Relaxed structures: R-3m Bi2Te2Se(0001) on P41212 TeO2(110)

6 cells of Bi2Te2Se(0001) on 2 of TeO2(110), with [10-10] along [001]; the film is strained by +4.6% and +1.9% in the plane and −3.0% along its normal. The learned potential PET-MAD placed the film on the substrate, for up to three pairs of terminations. DFT then relaxed up to 6 Å on each side of the interface, with the rest of the substrate held and the rest of the film rigid, and the same atoms of each slab alone.

The interface (36 Bi, 96 O, 18 Se and 84 Te atoms), relaxed in r2SCAN+rVV10:
234
Lattice="0 7.6001 0 -13.5083 0 0 0 0 64" pbc="T T F"
O -8.707 0.999 6.779
O -1.953 0.999 6.779
Te -13.436 0.448 7.242
Te -6.682 0.448 7.242
Te -10.224 1.982 7.247
Te -3.47 1.982 7.247
O -11.292 0.449 7.511
O -4.538 0.449 7.511
O -13.38 1.951 8.355
O -6.626 1.951 8.355
O -7.098 6.646 8.38
O -0.343 6.646 8.38
O -9.777 2.397 9.058
O -3.023 2.397 9.058
O -10.597 5.323 9.12
O -3.843 5.323 9.12
O -8.072 4.394 9.866
O -1.318 4.394 9.866
O -12.178 3.455 10.208
O -5.424 3.455 10.208
Te -10.144 4.003 10.284
Te -3.39 4.003 10.284
Te -6.894 5.776 10.376
Te -0.14 5.776 10.376
Te -13.394 2.041 10.482
Te -6.64 2.041 10.482
Te -10.146 7.571 10.572
Te -3.392 7.571 10.572
O -12.237 0.549 10.65
O -5.483 0.549 10.65
O -8.149 7.1 10.933
O -1.395 7.1 10.933
O -9.803 1.386 11.797
O -3.049 1.386 11.797
O -10.64 6.176 11.781
O -3.886 6.176 11.781
O -7.152 5.154 12.416
O -0.398 5.154 12.416
O -13.082 2.323 12.556
O -6.328 2.323 12.556
O -8.795 3.311 13.422
O -2.041 3.311 13.422
O -11.467 4.289 13.422
O -4.713 4.289 13.422
Te -6.754 3.8 13.675
Te 0 3.8 13.675
Te -9.977 1.9 13.83
Te -3.223 1.9 13.83
Te -10.286 5.7 13.83
Te -3.531 5.7 13.83
Te -6.754 0 13.984
Te 0 0 13.984
O -8.795 0.489 14.237
O -2.041 0.489 14.237
O -11.467 7.111 14.237
O -4.713 7.111 14.237
O -13.101 1.411 15.165
O -6.347 1.411 15.165
O -7.161 6.189 15.165
O -0.407 6.189 15.165
O -9.724 2.389 15.871
O -2.97 2.389 15.871
O -10.539 5.211 15.871
O -3.784 5.211 15.871
O -12.172 3.311 16.799
O -5.418 3.311 16.799
O -8.09 4.289 16.799
O -1.336 4.289 16.799
Te -10.131 3.8 17.052
Te -3.377 3.8 17.052
Te -13.354 1.9 17.207
Te -6.6 1.9 17.207
Te -6.909 5.7 17.207
Te -0.154 5.7 17.207
Te -10.131 0 17.361
Te -3.377 0 17.361
O -12.172 0.489 17.614
O -5.418 0.489 17.614
O -8.09 7.111 17.614
O -1.336 7.111 17.614
O -9.724 1.411 18.543
O -2.97 1.411 18.543
O -10.539 6.189 18.543
O -3.784 6.189 18.543
O -13.101 2.389 19.248
O -6.347 2.389 19.248
O -7.161 5.211 19.248
O -0.407 5.211 19.248
O -8.795 3.311 20.177
O -2.041 3.311 20.177
O -11.467 4.289 20.177
O -4.713 4.289 20.177
Te -6.754 3.8 20.43
Te 0 3.8 20.43
Te -9.977 1.9 20.584
Te -3.223 1.9 20.584
Te -10.286 5.7 20.584
Te -3.531 5.7 20.584
Te -6.754 0 20.738
Te 0 0 20.738
O -8.795 0.489 20.991
O -2.041 0.489 20.991
O -11.467 7.111 20.991
O -4.713 7.111 20.991
O -7.186 6.124 21.846
O -0.42 6.128 21.851
O -6.356 1.347 22.001
O -13.127 1.364 21.99
O -9.623 2.385 22.632
O -2.896 2.371 22.648
O -10.454 5.188 22.608
O -3.735 5.167 22.616
O -12.111 3.305 23.447
O -5.379 3.292 23.585
Te -10.118 3.781 23.823
Te -3.368 3.775 23.839
O -8.033 4.348 23.76
O -1.279 4.365 23.757
Te -6.868 5.826 23.904
Te -0.122 5.848 23.917
Te -13.35 1.987 24.011
Te -10.117 0.205 24.081
Te -6.631 1.942 24.05
Te -3.353 0.201 24.167
O -8.095 7.22 24.201
O -1.328 7.271 24.163
O -12.186 0.6 24.51
O -5.449 0.58 24.574
O -10.498 6.172 25.244
O -9.685 1.448 25.319
O -2.919 1.487 25.354
O -3.646 6.165 25.363
O -13.092 2.901 26.001
O -6.831 5.711 26.024
O -0.152 5.776 26.034
O -6.631 2.742 26.078
O -2.121 4.22 26.949
O -8.982 4.348 26.914
Te -6.873 4.224 27.144
Te -0.005 4.288 27.144
Te -10.001 5.922 27.068
Te -3.315 5.65 27.165
O -4.743 4.494 27.385
O -11.524 5.017 27.629
Te -3.061 2.295 30.312
Te -7.573 2.243 30.406
Te -12.039 2.285 30.354
Te -5.347 6.132 30.426
Te -0.817 6.127 30.378
Te -9.76 6.087 30.525
Bi -5.29 3.518 32.046
Bi -0.813 3.528 32.023
Bi -9.816 3.486 32.099
Bi -12.086 7.366 32.096
Bi -3.059 7.374 32.063
Bi -7.533 7.341 32.159
Se -0.799 0.993 33.843
Se -3.051 4.773 33.843
Se -9.848 0.967 33.886
Se -5.27 1.006 33.878
Se -7.541 4.744 33.878
Se -12.08 4.769 33.857
Bi -12.06 2.211 35.653
Bi -7.557 2.211 35.653
Bi -3.054 2.211 35.653
Bi -9.809 6.011 35.653
Bi -5.306 6.011 35.653
Bi -0.803 6.011 35.653
Te -9.809 3.455 37.342
Te -5.306 3.455 37.342
Te -0.803 3.455 37.342
Te -12.06 7.255 37.342
Te -7.557 7.255 37.342
Te -3.054 7.255 37.342
Te -9.808 0.973 40.391
Te -5.305 0.973 40.391
Te -0.802 0.973 40.391
Te -12.059 4.773 40.391
Te -7.557 4.773 40.391
Te -3.054 4.773 40.391
Bi -12.06 2.217 42.08
Bi -7.557 2.217 42.08
Bi -3.054 2.217 42.08
Bi -9.808 6.017 42.08
Bi -5.305 6.017 42.08
Bi -0.803 6.017 42.08
Se -9.808 3.481 43.866
Se -5.305 3.481 43.866
Se -0.803 3.481 43.866
Se -12.06 7.281 43.866
Se -7.557 7.281 43.866
Se -3.054 7.281 43.866
Bi -9.809 0.944 45.656
Bi -5.306 0.944 45.656
Bi -0.803 0.944 45.656
Bi -12.06 4.744 45.656
Bi -7.557 4.744 45.656
Bi -3.054 4.744 45.656
Te -12.06 2.188 47.345
Te -7.557 2.188 47.345
Te -3.054 2.188 47.345
Te -9.809 5.988 47.345
Te -5.306 5.988 47.345
Te -0.803 5.988 47.345
Te -9.808 3.506 50.394
Te -5.305 3.506 50.394
Te -0.802 3.506 50.394
Te -12.059 7.306 50.394
Te -7.557 7.306 50.394
Te -3.054 7.306 50.394
Bi -9.808 0.95 52.083
Bi -5.305 0.95 52.083
Bi -0.803 0.95 52.083
Bi -12.06 4.75 52.083
Bi -7.557 4.75 52.083
Bi -3.054 4.75 52.083
Se -12.055 2.183 53.852
Se -7.552 2.183 53.852
Se -3.049 2.183 53.852
Se -9.803 5.984 53.852
Se -5.301 5.984 53.852
Se -0.798 5.984 53.852
Bi -9.805 3.429 55.646
Bi -5.302 3.429 55.646
Bi -0.799 3.429 55.646
Bi -12.056 7.229 55.646
Bi -7.553 7.229 55.646
Bi -3.051 7.229 55.646
Te -9.802 0.87 57.327
Te -5.299 0.87 57.327
Te -0.796 0.87 57.327
Te -12.053 4.67 57.327
Te -7.55 4.67 57.327
Te -3.048 4.67 57.327

The slab of P41212 TeO2(110) alone (96 O and 48 Te atoms), relaxed in r2SCAN+rVV10:
144
Lattice="0 7.6001 0 -13.5083 0 0 0 0 34.56" pbc="T T F"
O -8.707 0.999 6.849
O -1.953 0.999 6.849
Te -13.436 0.448 7.313
Te -6.682 0.448 7.313
Te -10.224 1.982 7.317
Te -3.47 1.982 7.317
O -11.292 0.449 7.582
O -4.538 0.449 7.582
O -13.38 1.951 8.425
O -6.626 1.951 8.425
O -7.098 6.646 8.451
O -0.343 6.646 8.451
O -9.777 2.397 9.128
O -3.023 2.397 9.128
O -10.597 5.323 9.191
O -3.843 5.323 9.191
O -8.072 4.394 9.936
O -1.318 4.394 9.936
O -12.178 3.455 10.278
O -5.424 3.455 10.278
Te -10.144 4.003 10.354
Te -3.39 4.003 10.354
Te -6.894 5.776 10.447
Te -0.14 5.776 10.447
Te -13.394 2.041 10.553
Te -6.64 2.041 10.553
Te -10.146 7.571 10.643
Te -3.392 7.571 10.643
O -12.237 0.549 10.721
O -5.483 0.549 10.721
O -8.149 7.1 11.004
O -1.395 7.1 11.004
O -9.803 1.386 11.867
O -3.049 1.386 11.867
O -10.64 6.176 11.852
O -3.886 6.176 11.852
O -7.152 5.154 12.486
O -0.398 5.154 12.486
O -13.082 2.323 12.627
O -6.328 2.323 12.627
O -8.795 3.311 13.493
O -2.041 3.311 13.493
O -11.467 4.289 13.493
O -4.713 4.289 13.493
Te -6.754 3.8 13.746
Te 0 3.8 13.746
Te -9.977 1.9 13.9
Te -3.223 1.9 13.9
Te -10.286 5.7 13.9
Te -3.531 5.7 13.9
Te -6.754 0 14.055
Te 0 0 14.055
O -8.795 0.489 14.307
O -2.041 0.489 14.307
O -11.467 7.111 14.307
O -4.713 7.111 14.307
O -13.101 1.411 15.236
O -6.347 1.411 15.236
O -7.161 6.189 15.236
O -0.407 6.189 15.236
O -9.724 2.389 15.941
O -2.97 2.389 15.941
O -10.539 5.211 15.941
O -3.784 5.211 15.941
O -12.172 3.311 16.87
O -5.418 3.311 16.87
O -8.09 4.289 16.87
O -1.336 4.289 16.87
Te -10.131 3.8 17.123
Te -3.377 3.8 17.123
Te -13.354 1.9 17.277
Te -6.6 1.9 17.277
Te -6.909 5.7 17.277
Te -0.154 5.7 17.277
Te -10.131 0 17.432
Te -3.377 0 17.432
O -12.172 0.489 17.685
O -5.418 0.489 17.685
O -8.09 7.111 17.685
O -1.336 7.111 17.685
O -9.724 1.411 18.613
O -2.97 1.411 18.613
O -10.539 6.189 18.613
O -3.784 6.189 18.613
O -13.101 2.389 19.319
O -6.347 2.389 19.319
O -7.161 5.211 19.319
O -0.407 5.211 19.319
O -8.795 3.311 20.247
O -2.041 3.311 20.247
O -11.467 4.289 20.247
O -4.713 4.289 20.247
Te -6.754 3.8 20.5
Te 0 3.8 20.5
Te -9.977 1.9 20.654
Te -3.223 1.9 20.654
Te -10.286 5.7 20.654
Te -3.531 5.7 20.654
Te -6.754 0 20.809
Te 0 0 20.809
O -8.795 0.489 21.062
O -2.041 0.489 21.062
O -11.467 7.111 21.062
O -4.713 7.111 21.062
O -7.176 6.129 21.925
O -0.422 6.129 21.924
O -13.118 1.357 22.064
O -6.364 1.357 22.065
O -9.633 2.381 22.709
O -2.88 2.381 22.709
O -10.466 5.186 22.686
O -3.713 5.186 22.687
O -12.119 3.3 23.571
O -5.366 3.3 23.573
O -8.031 4.355 23.829
O -1.278 4.356 23.828
Te -10.119 3.78 23.9
Te -3.365 3.78 23.9
Te -6.871 5.836 23.987
Te -0.118 5.837 23.986
Te -13.362 1.967 24.095
Te -6.609 1.966 24.096
Te -10.105 0.208 24.207
Te -3.352 0.209 24.207
O -8.081 7.249 24.261
O -1.327 7.25 24.26
O -12.186 0.596 24.61
O -5.433 0.595 24.61
O -9.668 1.494 25.395
O -2.915 1.494 25.396
O -10.445 6.196 25.419
O -3.691 6.195 25.419
O -13.201 2.832 26.108
O -6.45 2.828 26.11
O -6.879 5.734 26.108
O -0.127 5.737 26.108
O -8.95 4.267 26.988
O -2.195 4.266 26.987
Te -6.825 4.245 27.223
Te -0.07 4.248 27.221
Te -10.025 5.785 27.226
Te -3.271 5.782 27.226
O -11.54 4.821 27.672
O -4.785 4.815 27.669

The strained slab of R-3m Bi2Te2Se(0001) alone (36 Bi, 18 Se and 36 Te atoms), relaxed in r2SCAN+rVV10:
90
Lattice="0 7.6001 0 -13.5083 0 0 0 0 40.32" pbc="T T F"
Te -12.054 2.267 6.703
Te -7.552 2.266 6.708
Te -3.048 2.266 6.71
Te -9.801 6.066 6.708
Te -5.3 6.068 6.712
Te -0.798 6.067 6.708
Bi -9.806 3.509 8.388
Bi -5.302 3.508 8.388
Bi -0.799 3.508 8.386
Bi -12.055 7.311 8.388
Bi -7.554 7.31 8.39
Bi -3.051 7.309 8.388
Se -9.806 0.954 10.176
Se -5.301 0.954 10.176
Se -0.8 0.954 10.176
Se -12.058 4.757 10.176
Se -7.554 4.754 10.175
Se -3.05 4.753 10.174
Bi -12.061 2.192 11.943
Bi -7.558 2.192 11.943
Bi -3.056 2.192 11.943
Bi -9.81 5.992 11.943
Bi -5.307 5.992 11.943
Bi -0.804 5.992 11.943
Te -9.81 3.436 13.631
Te -5.307 3.436 13.631
Te -0.804 3.436 13.631
Te -12.061 7.236 13.631
Te -7.558 7.236 13.631
Te -3.056 7.236 13.631
Te -9.809 0.954 16.68
Te -5.306 0.954 16.68
Te -0.804 0.954 16.68
Te -12.061 4.755 16.68
Te -7.558 4.755 16.68
Te -3.055 4.755 16.68
Bi -12.061 2.198 18.37
Bi -7.558 2.198 18.37
Bi -3.055 2.198 18.37
Bi -9.809 5.998 18.37
Bi -5.306 5.998 18.37
Bi -0.804 5.998 18.37
Se -9.809 3.462 20.156
Se -5.307 3.462 20.156
Se -0.804 3.462 20.156
Se -12.061 7.262 20.156
Se -7.558 7.262 20.156
Se -3.055 7.262 20.156
Bi -9.81 0.925 21.946
Bi -5.307 0.925 21.946
Bi -0.804 0.925 21.946
Bi -12.061 4.726 21.946
Bi -7.558 4.726 21.946
Bi -3.056 4.726 21.946
Te -12.061 2.169 23.634
Te -7.558 2.169 23.634
Te -3.056 2.169 23.634
Te -9.81 5.97 23.634
Te -5.307 5.97 23.634
Te -0.804 5.97 23.634
Te -9.809 3.488 26.683
Te -5.306 3.488 26.683
Te -0.804 3.488 26.683
Te -12.061 7.288 26.683
Te -7.558 7.288 26.683
Te -3.055 7.288 26.683
Bi -9.809 0.931 28.373
Bi -5.306 0.931 28.373
Bi -0.804 0.931 28.373
Bi -12.061 4.732 28.373
Bi -7.558 4.732 28.373
Bi -3.055 4.732 28.373
Se -12.056 2.165 30.141
Se -7.553 2.165 30.141
Se -3.05 2.165 30.141
Se -9.804 5.965 30.141
Se -5.302 5.965 30.141
Se -0.799 5.965 30.141
Bi -9.806 3.411 31.935
Bi -5.303 3.411 31.935
Bi -0.8 3.411 31.935
Bi -12.057 7.211 31.935
Bi -7.555 7.211 31.935
Bi -3.052 7.211 31.935
Te -9.803 0.851 33.617
Te -5.3 0.851 33.617
Te -0.798 0.851 33.617
Te -12.055 4.651 33.617
Te -7.552 4.651 33.617
Te -3.049 4.651 33.617

The interface (36 Bi, 96 O, 18 Se and 84 Te atoms), relaxed in r2SCAN+rVV10:
234
Lattice="0 7.6001 0 -13.5083 0 0 0 0 64" pbc="T T F"
O -8.369 2.938 6.62
O -1.615 2.938 6.62
Te -9.871 2.231 7.316
Te -3.117 2.231 7.316
Te -7.262 7.58 7.425
Te -0.508 7.58 7.425
O -9.163 0.399 7.622
O -2.409 0.399 7.622
O -13.187 1.213 8.543
O -6.433 1.213 8.543
O -7.305 6.059 8.492
O -0.55 6.059 8.492
O -9.71 2.478 9.225
O -2.956 2.478 9.225
O -10.588 5.314 9.329
O -3.834 5.314 9.329
O -12.237 3.252 10.098
O -5.483 3.252 10.098
O -8.152 4.215 10.35
O -1.398 4.215 10.35
Te -10.238 3.938 10.476
Te -3.483 3.938 10.476
Te -13.419 1.886 10.616
Te -6.665 1.886 10.616
Te -6.966 5.653 10.573
Te -0.212 5.653 10.573
Te -10.203 7.555 10.746
Te -3.449 7.555 10.746
O -12.25 0.441 11.046
O -5.496 0.441 11.046
O -8.158 7.076 10.975
O -1.403 7.076 10.975
O -9.763 1.356 11.965
O -3.009 1.356 11.965
O -10.59 6.146 11.963
O -3.836 6.146 11.963
O -13.097 2.395 12.63
O -6.343 2.395 12.63
O -7.132 5.246 12.673
O -0.378 5.246 12.673
O -8.795 3.311 13.587
O -2.041 3.311 13.587
O -11.467 4.289 13.587
O -4.713 4.289 13.587
Te -6.754 3.8 13.84
Te 0 3.8 13.84
Te -9.977 1.9 13.994
Te -3.223 1.9 13.994
Te -10.286 5.7 13.994
Te -3.531 5.7 13.994
Te -6.754 0 14.149
Te 0 0 14.149
O -8.795 0.489 14.402
O -2.041 0.489 14.402
O -11.467 7.111 14.402
O -4.713 7.111 14.402
O -13.101 1.411 15.33
O -6.347 1.411 15.33
O -7.161 6.189 15.33
O -0.407 6.189 15.33
O -9.724 2.389 16.035
O -2.97 2.389 16.035
O -10.539 5.211 16.035
O -3.784 5.211 16.035
O -12.172 3.311 16.964
O -5.418 3.311 16.964
O -8.09 4.289 16.964
O -1.336 4.289 16.964
Te -10.131 3.8 17.217
Te -3.377 3.8 17.217
Te -13.354 1.9 17.371
Te -6.6 1.9 17.371
Te -6.909 5.7 17.371
Te -0.154 5.7 17.371
Te -10.131 0 17.526
Te -3.377 0 17.526
O -12.172 0.489 17.779
O -5.418 0.489 17.779
O -8.09 7.111 17.779
O -1.336 7.111 17.779
O -9.724 1.411 18.707
O -2.97 1.411 18.707
O -10.539 6.189 18.707
O -3.784 6.189 18.707
O -13.101 2.389 19.413
O -6.347 2.389 19.413
O -7.161 5.211 19.413
O -0.407 5.211 19.413
O -8.795 3.311 20.341
O -2.041 3.311 20.341
O -11.467 4.289 20.341
O -4.713 4.289 20.341
Te -6.754 3.8 20.594
Te 0 3.8 20.594
Te -9.977 1.9 20.748
Te -3.223 1.9 20.748
Te -10.286 5.7 20.748
Te -3.531 5.7 20.748
Te -6.754 0 20.903
Te 0 0 20.903
O -8.795 0.489 21.156
O -2.041 0.489 21.156
O -11.467 7.111 21.156
O -4.713 7.111 21.156
O -13.142 1.468 22.037
O -6.389 1.457 22.061
O -7.165 6.22 22.136
O -0.406 6.225 22.149
O -9.676 2.352 22.774
O -2.918 2.366 22.785
O -10.505 5.162 22.781
O -3.74 5.164 22.783
O -12.114 3.276 23.735
O -8.029 4.246 23.69
O -5.364 3.283 23.758
O -1.266 4.261 23.753
Te -10.07 3.755 23.976
Te -3.312 3.77 23.992
Te -13.294 1.855 24.122
Te -6.531 1.853 24.144
Te -6.87 5.682 24.125
Te -0.091 5.701 24.133
Te -3.268 0.143 24.241
Te -10.045 0.134 24.259
O -12.123 0.405 24.298
O -5.352 0.417 24.34
O -8.063 7.01 24.693
O -1.28 7.028 24.697
O -9.72 1.497 25.413
O -2.957 1.46 25.45
O -3.829 6.259 25.43
O -10.642 6.306 25.516
O -12.901 2.209 26.173
O -6.168 2.249 26.233
O -7.119 4.955 26.205
O -0.227 4.983 26.279
O -11.033 4.166 27.145
O -4.378 4.285 27.099
Te -12.922 3.679 27.297
Te -6.242 3.751 27.301
Te -10.13 5.905 27.32
Te -3.68 6.116 27.339
O -5.163 6.921 27.942
O -11.345 6.774 28.318
Te -10.739 1.44 30.469
Te -6.2 1.378 30.505
Te -1.704 1.426 30.523
Te -8.454 5.178 30.556
Te -13.007 5.253 30.582
Te -3.928 5.151 30.659
Bi -12.948 0.218 32.21
Bi -8.486 0.176 32.203
Bi -3.961 0.177 32.235
Bi -10.723 3.929 32.199
Bi -6.234 3.872 32.255
Bi -1.661 3.957 32.267
Se -12.93 2.722 34.04
Se -8.477 2.707 33.996
Se -4.003 2.698 34.035
Se -6.232 6.549 34.001
Se -1.713 6.549 34.022
Se -10.703 6.567 34.013
Bi -10.718 1.492 35.803
Bi -6.216 1.492 35.803
Bi -1.713 1.492 35.803
Bi -12.97 5.293 35.803
Bi -8.467 5.293 35.803
Bi -3.964 5.293 35.803
Te -12.97 0.249 37.491
Te -8.467 0.249 37.491
Te -3.964 0.249 37.491
Te -10.719 4.048 37.491
Te -6.216 4.048 37.491
Te -1.713 4.048 37.491
Te -12.969 2.73 40.54
Te -8.466 2.73 40.54
Te -3.964 2.73 40.54
Te -10.718 6.53 40.54
Te -6.215 6.53 40.54
Te -1.712 6.53 40.54
Bi -10.718 1.486 42.23
Bi -6.215 1.486 42.23
Bi -1.712 1.486 42.23
Bi -12.969 5.286 42.23
Bi -8.467 5.286 42.23
Bi -3.964 5.286 42.23
Se -12.969 0.222 44.016
Se -8.467 0.222 44.016
Se -3.964 0.222 44.016
Se -10.718 4.022 44.016
Se -6.215 4.022 44.016
Se -1.712 4.022 44.016
Bi -12.97 2.759 45.805
Bi -8.467 2.759 45.805
Bi -3.964 2.759 45.805
Bi -10.718 6.559 45.805
Bi -6.216 6.559 45.805
Bi -1.713 6.559 45.805
Te -10.719 1.515 47.494
Te -6.216 1.515 47.494
Te -1.713 1.515 47.494
Te -12.97 5.315 47.494
Te -8.467 5.315 47.494
Te -3.964 5.315 47.494
Te -12.969 0.197 50.543
Te -8.466 0.197 50.543
Te -3.964 0.197 50.543
Te -10.718 3.997 50.543
Te -6.215 3.997 50.543
Te -1.712 3.997 50.543
Bi -12.969 2.753 52.233
Bi -8.467 2.753 52.233
Bi -3.964 2.753 52.233
Bi -10.718 6.553 52.233
Bi -6.215 6.553 52.233
Bi -1.712 6.553 52.233
Se -10.713 1.52 54.001
Se -6.21 1.52 54.001
Se -1.708 1.52 54.001
Se -12.964 5.32 54.001
Se -8.462 5.32 54.001
Se -3.959 5.32 54.001
Bi -12.966 0.274 55.795
Bi -8.463 0.274 55.795
Bi -3.96 0.274 55.795
Bi -10.714 4.074 55.795
Bi -6.212 4.074 55.795
Bi -1.709 4.074 55.795
Te -12.963 2.833 57.476
Te -8.46 2.833 57.476
Te -3.958 2.833 57.476
Te -10.712 6.633 57.476
Te -6.209 6.633 57.476
Te -1.706 6.633 57.476

The slab of P41212 TeO2(110) alone (96 O and 48 Te atoms), relaxed in r2SCAN+rVV10:
144
Lattice="0 7.6001 0 -13.5083 0 0 0 0 34.56" pbc="T T F"
O -8.369 2.938 6.524
O -1.615 2.938 6.524
Te -9.871 2.231 7.22
Te -3.117 2.231 7.22
Te -7.262 7.58 7.329
Te -0.508 7.58 7.329
O -9.163 0.399 7.526
O -2.409 0.399 7.526
O -13.187 1.213 8.446
O -6.433 1.213 8.446
O -7.305 6.059 8.396
O -0.55 6.059 8.396
O -9.71 2.478 9.129
O -2.956 2.478 9.129
O -10.588 5.314 9.232
O -3.834 5.314 9.232
O -12.237 3.252 10.001
O -5.483 3.252 10.001
O -8.152 4.215 10.254
O -1.398 4.215 10.254
Te -10.238 3.938 10.38
Te -3.483 3.938 10.38
Te -13.419 1.886 10.519
Te -6.665 1.886 10.519
Te -6.966 5.653 10.477
Te -0.212 5.653 10.477
Te -10.203 7.555 10.649
Te -3.449 7.555 10.649
O -8.158 7.076 10.878
O -1.403 7.076 10.878
O -12.25 0.441 10.95
O -5.496 0.441 10.95
O -9.763 1.356 11.869
O -3.009 1.356 11.869
O -10.59 6.146 11.867
O -3.836 6.146 11.867
O -13.097 2.395 12.534
O -6.343 2.395 12.534
O -7.132 5.246 12.577
O -0.378 5.246 12.577
O -8.795 3.311 13.491
O -2.041 3.311 13.491
O -11.467 4.289 13.491
O -4.713 4.289 13.491
Te -6.754 3.8 13.743
Te 0 3.8 13.743
Te -9.977 1.9 13.898
Te -3.223 1.9 13.898
Te -10.286 5.7 13.898
Te -3.531 5.7 13.898
Te -6.754 0 14.052
Te 0 0 14.052
O -8.795 0.489 14.305
O -2.041 0.489 14.305
O -11.467 7.111 14.305
O -4.713 7.111 14.305
O -13.101 1.411 15.234
O -6.347 1.411 15.234
O -7.161 6.189 15.234
O -0.407 6.189 15.234
O -9.724 2.389 15.939
O -2.97 2.389 15.939
O -10.539 5.211 15.939
O -3.784 5.211 15.939
O -12.172 3.311 16.868
O -5.418 3.311 16.868
O -8.09 4.289 16.868
O -1.336 4.289 16.868
Te -10.131 3.8 17.121
Te -3.377 3.8 17.121
Te -13.354 1.9 17.275
Te -6.6 1.9 17.275
Te -6.909 5.7 17.275
Te -0.154 5.7 17.275
Te -10.131 0 17.429
Te -3.377 0 17.429
O -12.172 0.489 17.682
O -5.418 0.489 17.682
O -8.09 7.111 17.682
O -1.336 7.111 17.682
O -9.724 1.411 18.611
O -2.97 1.411 18.611
O -10.539 6.189 18.611
O -3.784 6.189 18.611
O -13.101 2.389 19.316
O -6.347 2.389 19.316
O -7.161 5.211 19.316
O -0.407 5.211 19.316
O -8.795 3.311 20.245
O -2.041 3.311 20.245
O -11.467 4.289 20.245
O -4.713 4.289 20.245
Te -6.754 3.8 20.498
Te 0 3.8 20.498
Te -9.977 1.9 20.652
Te -3.223 1.9 20.652
Te -10.286 5.7 20.652
Te -3.531 5.7 20.652
Te -6.754 0 20.806
Te 0 0 20.806
O -8.795 0.489 21.059
O -2.041 0.489 21.059
O -11.467 7.111 21.059
O -4.713 7.111 21.059
O -13.137 1.448 21.971
O -6.383 1.448 21.97
O -7.162 6.21 22.029
O -0.407 6.209 22.028
O -9.68 2.357 22.682
O -2.927 2.357 22.68
O -10.506 5.161 22.686
O -3.753 5.16 22.685
O -8.023 4.256 23.616
O -1.269 4.254 23.606
O -12.115 3.276 23.68
O -5.361 3.277 23.679
Te -10.066 3.762 23.889
Te -3.312 3.761 23.887
Te -6.857 5.694 24.024
Te -0.103 5.691 24.021
Te -13.297 1.853 24.054
Te -6.543 1.855 24.054
Te -10.034 0.144 24.172
Te -3.28 0.143 24.172
O -12.116 0.42 24.276
O -5.362 0.422 24.277
O -8.041 7.04 24.565
O -1.286 7.036 24.565
O -9.7 1.498 25.331
O -2.942 1.501 25.326
O -10.578 6.288 25.413
O -3.824 6.293 25.416
O -12.977 2.248 26.146
O -6.23 2.255 26.143
O -7.063 5.006 26.128
O -0.319 4.992 26.118
O -11.088 4.179 26.972
O -4.331 4.18 26.969
Te -12.983 3.759 27.202
Te -6.223 3.763 27.204
Te -10.362 5.979 27.292
Te -3.555 5.961 27.285
O -11.821 6.678 28.052
O -4.965 6.705 28.087
